Relaxed point defects in SiGe (P3112)

Each is one defect in a periodic cell, named by the atoms that it adds and removes. Nearby atoms may have rearranged, and its site needn't be the most stable one. Unless it was free, the lattice is the bulk crystal's, which may come from another functional.

One interstitial Ge atom (Ge25Si24, charge +1, atomic moments summing to 0.5 μB), loosely relaxed in r2SCAN:
49
Lattice="0 0 10.3925 5.5502 9.6133 0 -5.5502 9.6133 0" pbc="T T T"
Si 3.625 8.528 0.023
Ge -2.769 12.219 0.84
Ge 2.78 12.219 0.835
Ge 0.023 7.417 0.851
Ge 0.024 17.033 0.863
Si -0.821 3.686 1.684
Si -3.57 8.488 1.707
Si 1.962 8.5 1.724
Si -0.831 13.313 1.704
Ge -3.629 10.712 2.547
Ge -0.858 5.905 2.555
Ge 1.915 10.726 2.566
Ge -0.855 15.534 2.567
Si -0.012 2.237 3.382
Si -2.754 7.078 3.437
Si 2.798 7.093 3.445
Si 0.011 11.908 3.418
Ge -1.859 10.679 4.245
Ge 0.908 5.894 4.298
Ge 3.646 10.712 4.301
Ge 0.887 15.532 4.29
Si 0.779 3.617 5.127
Si 0.822 13.302 5.14
Si -1.942 8.469 5.164
Si 3.593 8.487 5.173
Ge 0.026 7.403 6.039
Ge -2.779 12.113 6.025
Ge 2.77 12.214 6.033
Ge 0.03 17.053 6.006
Si -0.824 3.677 6.892
Ge 2.337 5.093 6.873
Si -3.575 8.489 6.905
Si 1.969 8.502 6.911
Si -0.796 13.3 6.899
Ge -0.844 5.907 7.76
Ge -3.648 10.695 7.796
Ge 1.909 10.731 7.764
Ge -0.761 15.595 7.781
Si 0.007 2.286 8.626
Si -2.739 7.092 8.639
Si 2.825 7.15 8.673
Si 0 11.894 8.653
Ge 0.912 5.901 9.495
Ge -1.896 10.718 9.511
Ge 3.655 10.731 9.494
Ge 0.942 15.522 9.562
Si 0.821 3.67 10.353
Si -1.936 8.488 10.366
Si 0.811 13.288 10.378

One interstitial Ge atom (Ge25Si24, charge -1, atomic moments summing to 0.4 μB), loosely relaxed in r2SCAN:
49
Lattice="0 0 10.3925 5.5502 9.6133 0 -5.5502 9.6133 0" pbc="T T T"
Si 3.619 8.468 0.018
Ge -2.779 12.257 0.84
Ge 0.014 7.449 0.857
Ge 2.767 12.241 0.895
Ge 0.029 16.991 0.862
Si -0.838 3.728 1.729
Si -3.596 8.487 1.716
Si 1.971 8.509 1.736
Si -0.821 13.306 1.715
Ge -3.738 10.736 2.498
Ge -0.857 5.956 2.577
Ge 1.895 10.731 2.602
Ge -0.838 15.517 2.61
Si -0.039 2.31 3.466
Si -2.761 7.113 3.457
Si 2.797 7.092 3.454
Si -0.033 11.868 3.463
Ge 0.888 5.926 4.307
Ge 3.622 10.712 4.34
Ge -2.034 10.765 4.252
Ge 0.916 15.499 4.345
Si 0.776 3.706 5.187
Si -1.987 8.52 5.218
Si 3.6 8.475 5.189
Si 0.804 13.233 5.186
Ge -0.024 10.315 6.04
Ge -2.791 12.233 6.039
Ge 0.018 7.415 6.067
Ge 2.78 12.192 6.09
Ge 0.005 16.999 6.075
Si -0.838 3.721 6.929
Si -3.621 8.515 6.932
Si 1.989 8.497 6.936
Si -0.808 13.238 6.92
Ge -0.873 5.936 7.806
Ge -3.624 10.74 7.781
Ge -0.857 15.486 7.794
Ge 2.03 10.716 7.885
Si 0.026 11.848 8.641
Si 0.027 2.327 8.652
Si -2.769 7.117 8.661
Si 2.821 7.085 8.678
Ge 0.879 5.948 9.524
Ge -1.901 10.74 9.514
Ge 0.898 15.51 9.512
Ge 3.742 10.731 9.619
Si 0.803 3.718 10.382
Si -1.962 8.509 10.379
Si 0.806 13.283 10.378

One interstitial Ge atom (Ge25Si24, charge -3, atomic moments summing to 0.3 μB), loosely relaxed in r2SCAN:
49
Lattice="0 0 10.3925 5.5502 9.6133 0 -5.5502 9.6133 0" pbc="T T T"
Si 0.807 3.707 0.017
Si -1.994 8.516 0.007
Si 3.549 8.543 0
Ge 2.804 12.289 0.845
Ge -0.025 17.085 0.834
Ge -0.019 7.481 0.907
Ge -2.785 12.247 0.905
Si -3.659 8.561 1.704
Si -0.855 13.439 1.694
Si -0.81 3.726 1.778
Si 1.919 8.607 1.753
Ge -0.891 5.969 2.627
Ge 1.965 10.85 2.607
Ge -0.904 15.636 2.584
Ge -3.538 10.725 2.671
Ge -1.131 9.963 3.131
Si 0.006 12.041 3.364
Si 0.048 2.306 3.505
Si -2.816 7.181 3.472
Si 2.738 7.179 3.472
Ge 0.877 5.922 4.342
Ge 0.842 15.579 4.347
Ge 3.673 10.77 4.355
Si 0.853 3.681 5.197
Si 3.518 8.529 5.224
Si 0.737 13.334 5.225
Si -2.058 8.467 5.329
Ge -0.817 10.483 5.609
Ge -2.695 12.175 6.031
Ge -0.052 7.357 6.08
Ge 2.751 12.273 6.068
Ge -0.081 17.057 6.105
Si -0.814 3.711 6.927
Si 1.87 8.523 6.949
Si -3.708 8.507 7.003
Si -0.885 13.37 6.995
Ge -0.882 5.91 7.845
Ge -3.64 10.769 7.795
Ge 1.87 10.763 7.785
Ge -0.908 15.574 7.851
Si 0.007 2.323 8.681
Si -2.793 7.127 8.691
Si 2.738 7.147 8.697
Si -0.015 11.952 8.686
Ge -1.914 10.759 9.548
Ge 3.634 10.772 9.508
Ge 0.861 15.563 9.536
Ge 0.85 5.95 9.578
Si 0.794 13.338 10.39

One interstitial Si atom (Ge24Si25, charge +4), loosely relaxed in r2SCAN:
49
Lattice="0 0 10.3925 5.5502 9.6133 0 -5.5502 9.6133 0" pbc="T T T"
Si 0.81 3.689 0.015
Si 3.556 8.417 0.007
Si -1.981 8.474 0.016
Ge -2.784 12.214 0.848
Ge 0.026 17.049 0.842
Ge -0.018 7.411 0.857
Ge 2.833 12.219 0.863
Si 1.924 8.46 1.724
Si -0.783 13.215 1.663
Si -0.811 3.696 1.752
Si -3.619 8.53 1.758
Ge -0.855 5.919 2.581
Ge 2.078 10.67 2.574
Ge -3.666 10.757 2.583
Ge -0.916 15.379 2.758
Si 0.087 11.766 3.384
Si 0.001 2.294 3.483
Si -2.727 7.13 3.455
Si 2.731 7.095 3.477
Ge 0.838 5.918 4.344
Ge -1.906 10.649 4.277
Ge 3.733 10.65 4.359
Ge 0.963 15.538 4.395
Si -1.317 13.381 4.464
Si 0.734 3.712 5.204
Si 3.586 8.438 5.206
Si 0.973 13.274 5.219
Si -1.964 8.443 5.261
Ge -0.006 7.376 6.113
Ge 2.846 12.056 6.135
Ge -2.845 12.22 6.082
Ge -0.024 16.987 6.096
Si 1.957 8.427 6.935
Si -3.634 8.46 6.95
Si -0.856 3.691 6.972
Si -0.772 13.291 6.99
Ge -0.896 5.898 7.832
Ge 1.918 10.607 7.831
Ge -0.867 15.521 7.833
Ge -3.692 10.645 7.867
Si 0.002 2.299 8.685
Si 2.751 7.03 8.675
Si -2.791 7.079 8.69
Si 0.041 11.787 8.682
Ge 0.849 5.896 9.537
Ge -1.917 10.706 9.539
Ge 0.871 15.472 9.547
Ge 3.679 10.669 9.55
Si 0.881 13.235 10.343

One interstitial Si atom (Ge24Si25, charge -2), loosely relaxed in r2SCAN:
49
Lattice="0 0 10.3925 5.5502 9.6133 0 -5.5502 9.6133 0" pbc="T T T"
Si 0.803 3.728 0.017
Si -1.988 8.513 0.02
Si 3.556 8.546 0.007
Si 0.797 13.333 0.017
Ge -0.021 7.475 0.926
Ge -2.783 12.268 0.877
Ge 2.799 12.28 0.87
Ge -0.026 17.076 0.85
Si -3.657 8.558 1.705
Si -0.851 13.426 1.715
Si -0.812 3.733 1.783
Si 1.929 8.595 1.761
Ge -0.897 5.977 2.645
Ge -3.551 10.744 2.608
Ge 1.963 10.834 2.627
Ge -0.893 15.625 2.597
Ge -1.174 9.942 3.067
Si -0.012 11.997 3.386
Si 0.065 2.294 3.492
Si -2.81 7.205 3.5
Si 2.749 7.17 3.477
Ge 0.889 5.923 4.35
Ge 3.695 10.755 4.356
Ge 0.863 15.572 4.36
Si 0.874 3.675 5.196
Si 3.536 8.529 5.235
Si 0.748 13.324 5.223
Si -2.026 8.551 5.337
Si -0.937 10.59 5.484
Ge -0.046 7.384 6.071
Ge -2.709 12.165 6.06
Ge 2.759 12.27 6.061
Ge -0.071 17.046 6.116
Si -0.809 3.71 6.926
Si 1.88 8.52 6.948
Si -3.705 8.505 7.014
Si -0.868 13.342 6.995
Ge -0.886 5.925 7.82
Ge -3.656 10.759 7.817
Ge 1.876 10.764 7.769
Ge -0.911 15.557 7.848
Si -0.005 2.323 8.689
Si -2.801 7.116 8.689
Si 2.734 7.136 8.695
Si -0.002 11.936 8.68
Ge -1.904 10.751 9.546
Ge 3.624 10.77 9.512
Ge 0.857 15.554 9.544
Ge 0.835 5.965 9.575

One interstitial Si atom (Ge24Si25, charge -4), loosely relaxed in r2SCAN:
49
Lattice="0 0 10.3925 5.5502 9.6133 0 -5.5502 9.6133 0" pbc="T T T"
Si 0.803 3.711 0.018
Si -2 8.513 0.026
Si 3.552 8.526 0.003
Ge 2.805 12.284 0.836
Ge -0.012 17.081 0.837
Ge -0.008 7.484 0.903
Ge -2.788 12.24 0.912
Si -3.661 8.583 1.726
Si -0.853 13.436 1.696
Si -0.824 3.738 1.782
Si 1.927 8.602 1.762
Ge -0.904 5.979 2.633
Ge 1.97 10.842 2.619
Ge -0.901 15.632 2.596
Ge -3.501 10.737 2.706
Ge -1.03 9.943 2.994
Si 0.012 12.061 3.366
Si 0.054 2.324 3.499
Si -2.821 7.215 3.506
Si 2.75 7.192 3.488
Ge 0.864 5.946 4.345
Ge 3.691 10.772 4.365
Ge 0.847 15.571 4.361
Si 0.84 3.694 5.194
Si 3.53 8.525 5.243
Si 0.746 13.314 5.238
Si -2.079 8.513 5.359
Si -0.989 10.561 5.395
Ge -2.704 12.171 5.995
Ge -0.063 7.398 6.078
Ge 2.764 12.271 6.068
Ge -0.075 17.034 6.122
Si -0.808 3.717 6.938
Si -3.71 8.492 7.046
Si 1.877 8.517 6.956
Si -0.869 13.323 6.989
Ge -0.885 5.92 7.842
Ge -3.64 10.767 7.799
Ge 1.875 10.754 7.781
Ge -0.911 15.53 7.863
Si 0.01 2.335 8.69
Si -2.795 7.116 8.726
Si 2.747 7.14 8.703
Si -0.014 11.927 8.68
Ge -1.919 10.751 9.549
Ge 3.637 10.762 9.508
Ge 0.844 5.952 9.569
Ge 0.86 15.535 9.555
Si 0.783 13.302 10.389

One interstitial Si atom (Ge24Si25, charge +1, atomic moments summing to 0.4 μB), loosely relaxed in r2SCAN:
49
Lattice="0 0 10.3925 5.5502 9.6133 0 -5.5502 9.6133 0" pbc="T T T"
Ge -2.774 12.22 0.843
Ge 2.783 12.218 0.839
Ge 0.021 7.418 0.85
Ge 0.017 17.033 0.855
Si -0.82 3.692 1.693
Si -3.579 8.491 1.708
Si 1.964 8.501 1.715
Si -0.833 13.311 1.704
Ge -0.859 5.911 2.558
Ge -3.634 10.716 2.553
Ge 1.922 10.725 2.569
Ge -0.857 15.534 2.563
Si -0.004 2.256 3.401
Si -2.756 7.084 3.439
Si 2.799 7.099 3.439
Si 0.014 11.906 3.418
Ge -1.858 10.68 4.246
Ge 0.909 5.91 4.301
Ge 3.653 10.723 4.305
Ge 0.886 15.534 4.285
Si 0.819 13.305 5.139
Si 0.789 3.652 5.153
Si -1.94 8.471 5.169
Si 3.594 8.494 5.167
Ge 0.025 7.403 6.043
Ge -2.787 12.106 6.035
Ge 2.768 12.219 6.037
Ge 0.028 17.053 6
Si 2.447 5.013 6.826
Si -0.828 3.686 6.902
Si -3.578 8.487 6.907
Si 1.966 8.504 6.902
Si -0.801 13.305 6.899
Ge -0.842 5.912 7.764
Ge -3.661 10.69 7.806
Ge 1.908 10.731 7.765
Ge -0.767 15.598 7.777
Si 0 2.291 8.634
Si -2.74 7.09 8.64
Si 2.802 7.119 8.645
Si -0.005 11.89 8.654
Ge 0.902 5.903 9.497
Ge -1.903 10.717 9.516
Ge 3.653 10.726 9.497
Ge 0.942 15.518 9.562
Si 0.818 3.675 10.358
Si -1.941 8.486 10.369
Si 3.615 8.511 10.39
Si 0.81 13.283 10.378

One interstitial Si atom (Ge24Si25, charge +3, atomic moments summing to 0.6 μB), loosely relaxed in r2SCAN:
49
Lattice="0 0 10.3925 5.5502 9.6133 0 -5.5502 9.6133 0" pbc="T T T"
Si 0.811 3.671 0.014
Si 3.569 8.439 0.011
Si -1.963 8.459 0.018
Ge 0.025 17.041 0.844
Ge -0.003 7.393 0.867
Ge -2.781 12.202 0.866
Ge 2.815 12.216 0.865
Si -3.601 8.503 1.745
Si 1.931 8.46 1.734
Si -0.804 13.258 1.682
Si -0.813 3.679 1.753
Ge -0.848 5.901 2.592
Ge -3.653 10.727 2.59
Ge 2.041 10.679 2.579
Ge -0.869 15.5 2.618
Si 0.058 11.793 3.414
Si 0.005 2.272 3.48
Si -2.733 7.104 3.458
Si 2.751 7.081 3.476
Ge 0.863 5.895 4.344
Ge -1.905 10.653 4.306
Ge 3.711 10.654 4.356
Si -1.363 13.474 4.428
Ge 0.925 15.531 4.368
Si 0.754 3.678 5.212
Si -1.96 8.43 5.249
Si 3.586 8.437 5.212
Si 0.927 13.275 5.227
Ge 0.006 7.364 6.1
Ge 2.832 12.077 6.128
Ge -2.84 12.181 6.113
Ge -0.011 16.993 6.093
Si 1.956 8.433 6.941
Si -0.848 3.679 6.967
Si -3.617 8.453 6.956
Si -0.803 13.285 6.998
Ge -0.876 5.89 7.827
Ge 1.904 10.625 7.83
Ge -0.861 15.519 7.824
Ge -3.68 10.64 7.878
Si -0.006 2.277 8.687
Si 2.765 7.041 8.683
Si -2.77 7.067 8.686
Si 0.025 11.809 8.69
Ge 0.868 5.885 9.542
Ge 3.661 10.675 9.548
Ge 0.881 15.49 9.539
Ge -1.903 10.693 9.557
Si 0.863 13.255 10.36

One interstitial Si atom (Ge24Si25, charge -1, atomic moments summing to 0.4 μB), loosely relaxed in r2SCAN:
49
Lattice="0 0 10.3925 5.5502 9.6133 0 -5.5502 9.6133 0" pbc="T T T"
Si 0.797 3.74 0.014
Si -2.001 8.511 -0.001
Si 3.56 8.532 0.005
Si 0.794 13.321 0.063
Ge -0.051 17.016 0.85
Ge -0.025 7.477 0.908
Ge -2.798 12.259 0.863
Ge 2.791 12.261 0.895
Si -3.687 8.518 1.674
Si -0.816 3.728 1.774
Si 1.941 8.563 1.753
Si -0.863 13.335 1.785
Ge -3.655 10.727 2.543
Ge -0.888 5.97 2.623
Ge 1.961 10.789 2.639
Ge -0.889 15.569 2.62
Ge -1.35 9.866 3.032
Si 0.033 2.307 3.503
Si 2.765 7.147 3.478
Si -2.802 7.18 3.462
Si 0.005 11.91 3.506
Ge 0.882 5.936 4.333
Ge 3.684 10.753 4.374
Ge 0.874 15.574 4.359
Si 0.84 3.706 5.194
Si 3.561 8.522 5.228
Si -1.946 8.577 5.237
Si 0.796 13.349 5.259
Si -0.981 10.757 5.475
Ge -0.012 7.405 6.067
Ge -2.747 12.265 6.106
Ge 2.776 12.264 6.09
Ge -0.025 17.073 6.098
Si -0.809 3.722 6.94
Si 1.913 8.532 6.947
Si -3.641 8.558 6.96
Si -0.838 13.372 7.016
Ge -0.875 5.942 7.805
Ge -3.654 10.784 7.825
Ge 1.887 10.767 7.801
Ge -0.876 15.595 7.84
Si -0.009 2.332 8.696
Si -2.799 7.12 8.653
Si 2.745 7.137 8.686
Si 0.001 11.943 8.703
Ge -1.901 10.75 9.543
Ge 3.636 10.764 9.538
Ge 0.873 15.536 9.545
Ge 0.844 5.972 9.557

Ge in place of one Si atom (Ge25Si23, charge -2), loosely relaxed in r2SCAN:
48
Lattice="0 0 10.3925 5.5502 9.6133 0 -5.5502 9.6133 0" pbc="T T T"
Ge -1.355 4.505 0.732
Ge 0.04 7.441 0.879
Ge -2.851 12.179 0.917
Ge 2.708 12.213 0.898
Ge 0.028 16.996 0.859
Si -3.581 8.481 1.739
Si 1.992 8.524 1.722
Si -0.886 13.278 1.726
Ge -0.834 5.935 2.61
Ge -0.848 15.511 2.59
Ge -3.695 10.681 2.675
Ge 1.936 10.717 2.661
Si -0.047 2.335 3.409
Si -2.731 7.114 3.478
Si 2.8 7.088 3.452
Si -0.009 11.884 3.466
Ge 0.914 5.865 4.338
Ge 0.912 15.514 4.317
Ge -1.887 10.712 4.361
Ge 3.726 10.713 4.383
Si 0.792 3.607 5.181
Si -1.954 8.483 5.224
Si 3.605 8.456 5.19
Si 0.801 13.282 5.186
Ge 0.033 7.398 6.036
Ge -2.774 12.207 6.067
Ge 2.769 12.22 6.074
Ge 0.023 16.993 6.058
Si -0.831 3.71 6.915
Si 1.97 8.494 6.906
Si -0.838 13.291 6.917
Si -3.591 8.461 6.953
Ge -0.826 5.936 7.794
Ge -3.669 10.701 7.773
Ge 1.899 10.718 7.788
Ge -0.85 15.513 7.794
Si -0.007 2.296 8.625
Si 2.825 7.127 8.642
Si -0.055 11.865 8.633
Si -2.754 7.053 8.683
Ge 0.943 5.936 9.496
Ge -1.955 10.712 9.538
Ge 3.632 10.753 9.539
Ge 0.888 15.463 9.531
Si 0.796 3.705 10.327
Si -1.95 8.473 10.389
Si 3.631 8.507 10.372
Si 0.722 13.215 10.374

Ge in place of one Si atom (Ge25Si23, charge -4), loosely relaxed in r2SCAN:
48
Lattice="0 0 10.3925 5.5502 9.6133 0 -5.5502 9.6133 0" pbc="T T T"
Si -1.957 8.442 0.002
Si 0.598 3.691 0.122
Ge -1.684 4.731 0.643
Ge 0.055 17 0.839
Ge 0.036 7.419 0.908
Ge -2.838 12.218 0.877
Ge 2.688 12.224 0.855
Si -3.574 8.493 1.75
Si 1.99 8.516 1.73
Si -0.874 13.251 1.733
Ge -0.897 5.88 2.638
Ge 1.964 10.735 2.637
Ge -0.832 15.508 2.575
Ge -3.637 10.707 2.65
Si -0.017 2.369 3.299
Si -2.736 7.148 3.494
Si 2.816 7.092 3.454
Si 0.029 11.901 3.481
Ge 0.921 5.836 4.306
Ge -1.856 10.709 4.35
Ge 3.769 10.747 4.334
Ge 0.915 15.53 4.315
Si 0.803 3.575 5.137
Si -1.946 8.485 5.237
Si 3.622 8.469 5.171
Si 0.83 13.285 5.188
Ge 0.044 7.378 6.023
Ge 2.808 12.227 6.049
Ge -2.772 12.19 6.075
Ge 0.026 16.993 6.076
Si -0.786 3.689 6.91
Si 1.98 8.481 6.893
Si -0.829 13.306 6.903
Si -3.571 8.459 6.973
Ge -0.794 5.914 7.799
Ge -3.67 10.701 7.831
Ge 1.899 10.716 7.763
Ge -0.845 15.511 7.83
Si -0.061 11.857 8.602
Si 0.003 2.321 8.697
Si -2.726 7.034 8.694
Si 2.813 7.109 8.653
Ge 3.63 10.741 9.531
Ge 0.941 5.878 9.557
Ge -1.929 10.689 9.562
Ge 0.95 15.436 9.571
Si 0.692 13.175 10.342
Si 3.618 8.495 10.368

One interstitial Ge atom (Ge49Si48, charge +2), relaxed in r2SCAN:
97
Lattice="-8.3253 4.8066 10.3925 8.3253 -4.8066 10.3925 -2.7751 14.4199 0" pbc="T T T"
Ge -2.765 12.21 0.895
Si -0.811 3.661 1.705
Ge -0.895 5.884 2.585
Ge -3.641 10.706 2.615
Si -0.023 2.204 3.398
Si -2.78 7.055 3.476
Si 0.011 11.867 3.467
Ge 0.888 5.91 4.319
Ge -1.902 10.718 4.338
Ge -4.69 15.5 4.33
Si 0.77 3.611 5.146
Si 3.594 -1.148 5.203
Si -1.974 8.481 5.19
Si -4.734 13.274 5.203
Ge -2.786 2.59 6.048
Ge 2.763 2.533 6.07
Ge -5.55 7.414 6.064
Ge -0.002 7.424 6.062
Ge -2.772 12.214 6.066
Si -0.831 3.659 6.929
Ge 2.104 5.2 6.916
Si -3.593 8.484 6.927
Si 1.965 8.502 6.922
Si -6.365 13.282 6.928
Si -0.815 13.281 6.926
Ge 1.898 1.072 7.832
Ge -6.412 5.908 7.793
Ge -0.88 5.902 7.79
Ge -3.645 10.712 7.794
Ge 1.912 10.73 7.806
Ge -6.411 15.511 7.793
Si -8.31 16.687 8.65
Si 5.552 2.247 8.678
Si -0.004 2.256 8.66
Si -2.781 7.083 8.663
Si 2.807 7.14 8.706
Si -5.55 11.873 8.66
Si 0 11.88 8.661
Ge 6.428 -3.688 9.523
Ge 3.64 1.098 9.545
Ge -4.682 5.901 9.521
Ge 0.876 5.886 9.531
Ge -7.462 10.715 9.523
Ge -1.912 10.726 9.52
Ge -4.688 15.516 9.529
Si 3.585 -1.137 10.397
Si 0.827 3.647 10.399
Si -4.72 3.669 10.385
Si 6.36 3.653 10.41
Si -7.503 8.48 10.377
Si -1.947 8.494 10.376
Si -4.739 13.282 10.392
Si 3.629 8.53 10.453
Ge -5.542 7.415 11.242
Ge 5.545 -2.202 11.253
Ge -2.769 2.598 11.259
Ge 2.786 2.597 11.276
Ge 0.009 7.443 11.269
Ge -8.32 12.204 11.267
Ge -2.774 12.223 11.252
Si 1.955 -1.129 12.123
Si -6.34 3.662 12.122
Si -0.813 3.674 12.12
Si 4.74 3.669 12.14
Si -3.582 8.482 12.105
Si 1.975 8.484 12.148
Si -6.365 13.286 12.124
Ge 1.906 1.097 12.997
Ge -6.404 5.903 12.964
Ge -0.853 5.906 12.981
Ge -3.63 10.71 12.975
Ge 1.905 10.718 12.996
Ge -6.412 15.517 12.987
Si -2.759 7.086 13.833
Si -5.521 11.88 13.844
Si 0.003 11.884 13.849
Si 0.002 2.266 13.851
Si 2.778 7.062 13.868
Ge -1.909 1.106 14.715
Ge 3.632 1.1 14.73
Ge -4.654 5.878 14.674
Ge 0.863 5.908 14.725
Ge -1.906 10.722 14.705
Si 3.588 -1.134 15.585
Si 0.817 3.673 15.584
Si -1.945 8.49 15.565
Si -4.731 13.294 15.583
Ge -2.755 12.242 16.42
Ge -2.765 2.601 16.454
Ge -0.001 7.412 16.457
Si 1.968 -1.127 17.32
Si -0.81 3.676 17.316
Si -3.56 8.467 17.32
Ge -0.868 5.905 18.183
Ge -3.587 10.762 18.182
Si 0.011 2.267 19.042
Ge -1.868 10.705 19.967
